Relaxed surfaces of Ti13N16 (I-43m)

Miller indices refer to the conventional cell with roughly a = 8.4 Å. A slab's termination, or an adsorbate's site, needn't be the most stable one. Unless it was free, the lattice is the bulk crystal's, which may come from another functional.

A (100) slab (48 N and 39 Ti atoms), relaxed in r2SCAN:
87
Lattice="8.405 0 0 0 8.405 0 0 0 25.32" pbc="T T F"
N 7.269 1.136 7.276
N 1.136 7.269 7.276
N 5.257 3.148 7.431
N 3.148 5.257 7.431
N 3.29 1.067 7.453
Ti 3.085 3.085 7.451
N 1.067 3.29 7.453
N 7.338 5.115 7.453
Ti 5.32 5.32 7.451
N 5.115 7.338 7.453
Ti 5.344 0.973 7.563
Ti 7.432 3.061 7.563
Ti 0.973 5.344 7.563
Ti 3.061 7.432 7.563
Ti 0 0 8.316
N 3.146 3.146 9.365
N 5.259 5.259 9.365
Ti 3.086 1.025 9.535
N 1.095 1.095 9.541
N 5.193 1.056 9.511
Ti 1.025 3.086 9.535
Ti 5.253 3.152 9.53
N 7.349 3.212 9.511
N 1.056 5.193 9.511
Ti 3.152 5.253 9.53
Ti 7.38 5.319 9.535
N 3.212 7.349 9.511
N 7.31 7.31 9.541
Ti 5.319 7.38 9.535
N 5.297 3.108 11.521
N 3.108 5.297 11.521
Ti 1.018 1.018 11.572
N 3.137 0.977 11.598
N 0.977 3.137 11.598
N 7.428 5.268 11.598
N 5.268 7.428 11.598
Ti 7.387 7.387 11.572
Ti 5.247 1.091 11.651
N 7.337 1.068 11.689
Ti 7.314 3.158 11.651
Ti 1.091 5.247 11.651
N 1.068 7.337 11.689
Ti 3.158 7.314 11.651
Ti 4.202 4.202 12.66
N 1.068 1.068 13.631
N 7.337 7.337 13.631
N 5.268 0.977 13.722
Ti 7.387 1.018 13.748
Ti 3.158 1.091 13.669
N 7.428 3.137 13.722
Ti 1.091 3.158 13.669
Ti 7.314 5.247 13.669
N 0.977 5.268 13.722
Ti 5.247 7.314 13.669
Ti 1.018 7.387 13.748
N 3.137 7.428 13.722
N 3.108 3.108 13.799
N 5.297 5.297 13.799
Ti 5.319 1.025 15.785
N 3.212 1.056 15.809
N 7.31 1.095 15.779
Ti 7.38 3.086 15.785
N 1.056 3.212 15.809
Ti 3.152 3.152 15.79
N 7.349 5.193 15.809
Ti 1.025 5.319 15.785
Ti 5.253 5.253 15.79
N 1.095 7.31 15.779
N 5.193 7.349 15.809
Ti 3.086 7.38 15.785
N 5.259 3.146 15.955
N 3.146 5.259 15.955
Ti 0 0 17.004
Ti 3.061 0.973 17.757
Ti 0.973 3.061 17.757
Ti 7.432 5.344 17.757
Ti 5.344 7.432 17.757
N 5.115 1.067 17.867
N 3.148 3.148 17.889
Ti 5.32 3.085 17.869
N 7.338 3.29 17.867
N 1.067 5.115 17.867
Ti 3.085 5.32 17.869
N 5.257 5.257 17.889
N 3.29 7.338 17.867
N 1.136 1.136 18.044
N 7.269 7.269 18.044

A (310) slab (64 N and 52 Ti atoms), relaxed in r2SCAN:
116
Lattice="8.405 0 0 -4.2025 13.2894 0 0 0 25.3801" pbc="T T F"
N 3.321 0.941 7.432
N 7.151 0.859 7.435
Ti 5.236 1.087 7.489
N 5.26 2.892 7.829
Ti 7.494 2.651 8.149
Ti 3.035 2.798 8.137
N 1.059 2.866 8.106
N 1.21 9.401 8.102
N 5.049 9.417 8.076
Ti 3.144 9.491 8.224
N 3.13 4.754 8.544
N -1.061 4.553 8.743
Ti -3.04 11.253 8.748
N 3.134 11.297 8.733
Ti 5.346 4.639 8.786
Ti 0.881 11.156 8.806
N -1.086 11.38 8.793
Ti 0.94 4.686 8.914
Ti 3.148 0.082 9.091
Ti 3.13 13.286 9.12
N 1.014 13.219 9.159
N 1.156 6.604 9.414
N 5.137 6.576 9.367
N -3.147 13.252 9.37
Ti 3.155 6.406 9.511
Ti 5.354 8.463 9.75
Ti 0.888 8.456 9.8
N 3.078 2.016 9.884
N 7.455 1.982 9.968
N 3.167 8.631 9.969
Ti 1.093 1.977 10.129
N -1.067 8.679 10.103
N 5.287 4.037 10.579
N -3.161 10.692 10.577
N 0.966 4.013 10.721
Ti -1.123 10.604 10.746
N 1.012 10.648 10.669
Ti -1.106 3.992 10.808
Ti 3.192 10.753 10.815
N 3.104 12.684 11.218
Ti 4.171 2.661 11.353
Ti 5.242 5.915 11.421
Ti 1.001 5.962 11.432
N 3.139 5.995 11.402
N -1.09 12.558 11.41
Ti 0.923 12.644 11.427
Ti -3.122 12.652 11.381
N -1.078 5.92 11.462
Ti 7.255 1.265 11.949
Ti -1.141 7.935 11.937
N 5.243 7.9 11.924
N 0.966 1.307 12.047
N 5.248 1.253 12.028
N 1.046 7.979 11.955
Ti 3.238 8.011 12.05
N 3.098 9.946 12.587
N -1.038 3.329 12.691
Ti 1.037 3.293 12.676
N -1.038 9.961 12.689
Ti 1.037 9.996 12.704
N 3.098 3.343 12.793
Ti 3.238 5.278 13.33
N 0.966 11.982 13.334
N 1.046 5.311 13.425
Ti -1.141 5.354 13.443
N -3.157 12.036 13.352
Ti -1.15 12.024 13.432
N 5.243 5.39 13.456
Ti 1.001 7.328 13.948
N -1.078 7.37 13.919
Ti 0.923 0.646 13.953
Ti 5.282 0.637 13.999
N 7.315 0.731 13.97
N 3.139 7.295 13.978
Ti 5.242 7.375 13.96
Ti 4.171 10.628 14.028
N 3.104 0.605 14.162
Ti 3.192 2.537 14.565
Ti 7.282 2.685 14.634
Ti -1.106 9.298 14.573
N 1.012 2.642 14.711
N 0.966 9.276 14.66
N 5.244 2.597 14.803
N 5.287 9.252 14.801
N -1.067 4.61 15.277
Ti 1.093 11.313 15.251
N 3.167 4.658 15.411
N -0.95 11.307 15.412
N 3.078 11.273 15.496
Ti 0.888 4.834 15.58
Ti 5.354 4.827 15.63
Ti 3.155 6.883 15.869
N 5.258 0.037 16.01
N 1.156 6.685 15.966
N 5.137 6.713 16.013
N 1.014 0.07 16.222
Ti 3.13 0.004 16.26
Ti 3.148 13.207 16.289
Ti 0.94 8.603 16.467
N 7.319 1.91 16.587
N 3.134 1.993 16.647
Ti 5.365 2.036 16.632
Ti 0.881 2.134 16.574
N -1.061 8.737 16.637
Ti 5.346 8.65 16.594
N 3.13 8.535 16.836
Ti 3.144 3.798 17.156
Ti 3.035 10.491 17.243
Ti -0.911 10.638 17.231
N 1.21 3.888 17.278
N 5.049 3.872 17.304
N 1.059 10.424 17.275
N -3.145 10.397 17.551
Ti -3.169 12.202 17.892
N 3.321 12.349 17.948
N -1.254 12.43 17.945

A (310) slab (64 N and 52 Ti atoms), relaxed in r2SCAN with the first 44 atoms held:
116
Lattice="8.405 0 0 -4.2025 13.2894 0 0 0 26.064" pbc="T T F"
N 3.14 8.599 10.785
N 1.063 10.554 11.334
Ti 3.171 10.626 11.329
N 1.108 3.915 11.409
Ti 3.112 4.011 11.361
N 5.168 3.971 11.381
Ti -1.031 10.664 11.404
N -3.14 10.616 11.458
Ti 5.293 5.968 12.013
N -1.108 12.589 11.965
N 3.237 12.617 12.022
N -1.108 6.016 12.109
N 3.237 5.988 12.053
Ti -3.112 12.637 12.062
N 5.265 7.989 12.617
N 0.965 1.345 12.694
Ti 7.314 1.305 12.714
N 5.31 1.401 12.666
Ti -1.031 7.942 12.671
Ti 3.171 7.979 12.746
N 1.063 8.051 12.74
Ti 1.031 3.353 13.334
N 3.14 10.006 13.289
Ti 4.202 0 13.366
Ti 5.234 3.278 13.372
N 7.342 3.284 13.443
N 3.14 3.407 13.382
N -1.063 9.882 13.351
Ti 5.234 9.936 13.398
Ti 1.031 10.011 13.361
N 5.265 5.239 13.992
Ti -1.031 5.31 13.987
N -3.237 11.945 14.038
Ti 3.112 11.985 14.019
N 1.063 5.3 14.116
Ti 3.171 5.348 14.062
N 1.108 11.888 14.067
N 3.095 7.273 14.623
Ti 1.091 0.652 14.671
N 7.44 0.672 14.711
N -0.965 7.301 14.68
Ti 1.091 7.321 14.719
N 3.095 0.7 14.767
N 1.063 2.673 15.275
N -2.946 12.119 7.411
N 0.886 12.17 7.427
Ti -1.019 12.278 7.527
N 3.166 0.783 8.05
Ti 5.41 0.718 8.085
N 7.372 0.848 8.139
Ti 0.919 0.643 8.156
N 1.082 2.553 8.728
N 5.29 2.711 8.727
Ti 3.09 2.733 8.779
N -2.95 9.335 8.757
N 0.857 9.364 8.773
Ti 7.457 2.772 8.94
Ti -1.037 9.345 8.931
Ti -3.294 11.168 9.026
Ti 1.193 11.178 9.105
N -1.122 4.654 9.256
N -1.037 11.338 9.348
N 3.288 4.628 9.415
Ti 5.349 4.662 9.545
N 3.165 11.364 9.466
N 5.285 0.102 9.908
N 1.05 0.002 10.007
N 1.146 6.705 9.998
Ti 3.245 0.043 10.128
N 5.086 6.617 10.063
Ti 3.12 13.246 10.073
Ti 3.05 6.463 10.157
Ti 5.161 8.491 10.53
N 3.151 2.046 10.594
Ti 0.006 5.345 10.649
Ti 1.102 8.535 10.61
N 7.364 1.951 10.722
N -1.06 8.687 10.701
Ti 1.044 2.026 10.79
Ti 5.264 2.021 10.75
Ti -1.114 9.268 15.281
N 0.986 9.293 15.34
N 5.288 9.336 15.342
Ti 3.105 2.659 15.409
N 5.253 2.776 15.427
Ti 7.427 2.687 15.479
N 3.123 4.611 15.929
Ti 5.174 4.868 15.899
Ti -3.174 11.233 15.919
Ti 1.055 11.239 15.948
N -1.045 4.706 15.984
Ti 1.105 4.764 15.992
N 3.143 11.346 16.017
Ti 4.191 7.911 16.113
N -1.056 11.183 16.128
Ti -1.13 6.751 16.555
N 0.915 6.622 16.651
Ti 3.131 0.044 16.767
Ti 7.402 0.077 16.799
N 5.339 6.534 16.792
N -3.132 13.184 16.768
N 1.047 13.169 16.868
Ti 5.239 1.862 17.072
N 3.35 1.865 17.235
Ti 1.14 8.553 17.167
N 7.144 1.902 17.259
N -0.898 8.595 17.333
N 3.075 8.624 17.502
Ti 3.241 10.505 17.785
Ti -1.118 10.46 17.901
N 1.072 10.536 17.995
N -3.139 10.679 18
Ti 1.058 12.274 18.616
Ti -3.138 12.438 18.551
N -1.031 12.365 18.721
N 3.162 12.387 18.691

A (111) slab (80 N and 65 Ti atoms), relaxed in r2SCAN with the first 58 atoms held:
145
Lattice="11.8864 0 0 5.9432 10.2939 0 0 0 27.3888" pbc="T T F"
N 5.943 1.656 12.09
N 3.041 1.756 12.118
N 8.846 1.756 12.118
N 11.886 1.809 12.12
N 4.406 4.319 12.09
N 7.481 4.319 12.09
N 5.943 6.783 12.118
N 7.509 9.39 12.12
N 16.263 9.39 12.12
N 10.349 4.239 12.203
N 13.424 4.239 12.203
N 8.846 6.843 12.203
N 14.927 6.843 12.203
N 10.383 9.506 12.203
N 13.39 9.506 12.203
N 11.886 6.863 12.252
Ti 0 0 12.76
Ti 10.415 6.013 13.321
Ti 13.357 6.013 13.321
Ti 11.886 8.561 13.321
Ti 4.485 0.891 13.39
Ti 7.402 0.891 13.39
Ti 3.014 3.438 13.39
Ti 8.873 3.438 13.39
Ti 11.886 3.383 13.365
Ti 4.472 5.965 13.39
Ti 7.414 5.965 13.39
Ti 8.873 8.603 13.365
Ti 14.9 8.603 13.365
N 4.377 2.527 14.547
N 7.509 2.527 14.547
N 11.886 5.087 14.516
N 5.943 5.24 14.547
N 8.984 5.187 14.545
N 14.789 5.187 14.545
N 10.349 7.75 14.516
N 13.424 7.75 14.516
N 11.886 10.214 14.545
N 10.383 2.643 14.629
N 13.39 2.643 14.629
N 7.481 7.671 14.629
N 16.292 7.671 14.629
N 8.984 10.274 14.629
N 14.789 10.274 14.629
N 0 0 14.678
Ti 5.943 3.431 15.186
Ti 11.886 1.699 15.747
Ti 7.414 9.445 15.747
Ti 16.359 9.445 15.747
Ti 3.014 1.74 15.792
Ti 8.873 1.74 15.792
Ti 10.428 4.322 15.816
Ti 13.345 4.322 15.816
Ti 5.943 6.814 15.792
Ti 8.957 6.87 15.816
Ti 14.816 6.87 15.816
Ti 10.415 9.396 15.816
Ti 13.357 9.396 15.816
N 0 0 7.398
N 3.14 0.003 7.495
N 8.746 0.003 7.495
N 1.572 2.718 7.495
N 10.314 2.718 7.495
N 4.376 7.573 7.495
N 7.511 7.573 7.495
Ti 11.886 1.72 8.207
Ti 7.433 9.434 8.207
Ti 16.34 9.434 8.207
Ti 2.892 1.67 8.474
Ti 8.994 1.67 8.474
Ti 5.943 6.955 8.474
Ti 10.4 4.1 8.748
Ti 13.373 4.1 8.748
Ti 8.75 6.957 8.748
Ti 15.023 6.957 8.748
Ti 10.237 9.532 8.748
Ti 13.536 9.532 8.748
N 10.35 5.975 9.405
N 13.423 5.975 9.405
N 11.886 8.637 9.405
N 1.575 0.909 9.624
N 10.311 0.909 9.624
N 5.943 8.475 9.624
N 11.886 3.313 9.727
N 8.812 8.638 9.727
N 14.961 8.638 9.727
N 4.413 0.826 9.764
N 7.473 0.826 9.764
N 2.922 3.409 9.764
N 8.965 3.409 9.764
N 4.452 6.059 9.764
N 7.435 6.059 9.764
N 5.943 3.431 9.923
Ti 11.886 6.863 10.213
Ti 4.509 2.603 10.859
Ti 7.377 2.603 10.859
Ti 5.943 5.087 10.859
Ti 2.9 0.027 11.015
Ti 8.986 0.027 11.015
Ti 1.474 2.498 11.015
Ti 10.413 2.498 11.015
Ti 8.965 5.176 11.029
Ti 14.808 5.176 11.029
Ti 4.517 7.769 11.015
Ti 7.369 7.769 11.015
Ti 11.886 10.236 11.029
Ti 11.886 6.863 15.872
N 4.398 0.78 17.049
N 7.489 0.78 17.049
N 1.504 0.868 16.993
N 10.382 0.868 16.993
N 11.886 3.331 16.966
N 2.874 3.419 17.049
N 9.012 3.419 17.049
N 10.314 5.955 16.968
N 13.458 5.955 16.968
N 4.419 6.096 17.049
N 7.467 6.096 17.049
N 5.943 8.557 16.993
N 8.828 8.628 16.966
N 14.945 8.628 16.966
N 11.886 8.678 16.968
N 5.943 3.431 17.117
Ti 5.943 0.154 17.949
Ti 3.105 5.07 17.949
Ti 8.781 5.07 17.949
Ti 2.78 0.049 18.243
Ti 9.106 0.049 18.243
Ti 1.432 2.383 18.243
Ti 10.454 2.383 18.243
Ti 4.595 7.862 18.243
Ti 7.291 7.862 18.243
Ti 4.474 2.583 18.424
Ti 7.413 2.583 18.424
Ti 5.943 5.128 18.424
N 5.943 1.574 19.206
N 2.887 1.667 19.182
N 8.999 1.667 19.182
N 4.335 4.36 19.206
N 7.552 4.36 19.206
N 5.943 6.96 19.182
N 11.886 1.853 19.441
N 7.548 9.368 19.441
N 16.225 9.368 19.441
Ti 0 0 19.78

A (211) slab (48 N and 39 Ti atoms), relaxed in r2SCAN with the first 35 atoms held:
87
Lattice="7.2789 0 0 0 11.8864 0 0 0 24.9969" pbc="T T F"
N 4.295 1.537 10.702
N 4.295 10.349 10.702
Ti 0.63 1.459 10.784
N 4.183 4.406 10.781
N 4.183 7.481 10.781
Ti 0.63 10.428 10.784
N 6.609 0 11.55
Ti 3.032 2.93 11.634
N 6.637 2.903 11.649
Ti 2.988 5.943 11.592
Ti 3.032 8.957 11.634
N 6.637 8.984 11.649
N 6.639 5.943 11.702
N 1.787 1.566 12.421
Ti 5.482 4.472 12.427
Ti 5.482 7.414 12.427
N 1.787 10.32 12.421
Ti 5.414 1.471 12.476
N 1.869 4.44 12.537
N 1.869 7.446 12.537
Ti 5.414 10.415 12.476
N 4.211 5.943 13.245
Ti 2.426 0 13.325
N 4.345 0 13.325
Ti 0.63 2.93 13.332
N 4.295 3.041 13.305
Ti 0.606 5.943 13.276
N 4.295 8.846 13.305
Ti 0.63 8.957 13.332
N 6.722 4.406 14.133
N 6.722 7.481 14.133
N 6.609 1.537 14.213
Ti 3.056 4.485 14.216
Ti 3.056 7.402 14.216
N 6.609 10.349 14.213
N 1.597 1.582 7.439
N 1.591 10.31 7.439
Ti 5.097 7.337 7.517
Ti 0.688 0.034 8.145
N 3.924 6.085 8.065
N 4.192 8.775 8.209
N 4.172 11.874 8.339
Ti 0.61 2.885 8.403
N 4.169 3.079 8.361
Ti 0.577 9.067 8.384
N 6.625 7.453 8.644
Ti 3.109 1.555 8.777
Ti 3.076 10.406 8.786
N 6.738 4.375 8.904
N 6.714 1.532 9.08
Ti 3.223 4.517 9.095
N 6.684 10.381 9.074
Ti 3 7.418 9.241
N 1.704 11.877 9.747
Ti 5.349 0.023 9.821
Ti 5.488 3.083 9.826
N 1.873 5.93 9.837
Ti 7.238 5.913 9.812
N 1.877 2.894 9.863
N 1.843 9 9.86
Ti 5.461 8.888 9.97
Ti 5.493 0.053 15.01
N 1.753 5.962 14.991
Ti 5.489 8.905 15.011
Ti 5.487 2.94 15.133
N 1.827 3.064 15.13
N 1.857 8.848 15.082
N 1.813 0.057 15.152
Ti 5.321 5.949 15.198
N 4.222 4.386 15.841
Ti 0.431 4.509 15.844
Ti 0.455 7.369 15.825
Ti 0.777 10.396 15.822
N 4.321 1.49 15.942
N 4.245 7.492 15.87
Ti 0.616 1.571 16.128
N 4.453 10.426 16.115
Ti 3.143 2.83 16.524
Ti 3.121 9.049 16.509
Ti 2.982 0.056 16.644
N 6.784 3.03 16.578
N 6.769 5.987 16.587
N 6.783 8.999 16.713
N 6.771 11.78 16.714
N 2.059 1.541 17.443
N 2.084 10.357 17.368
Ti 5.88 10.39 17.449
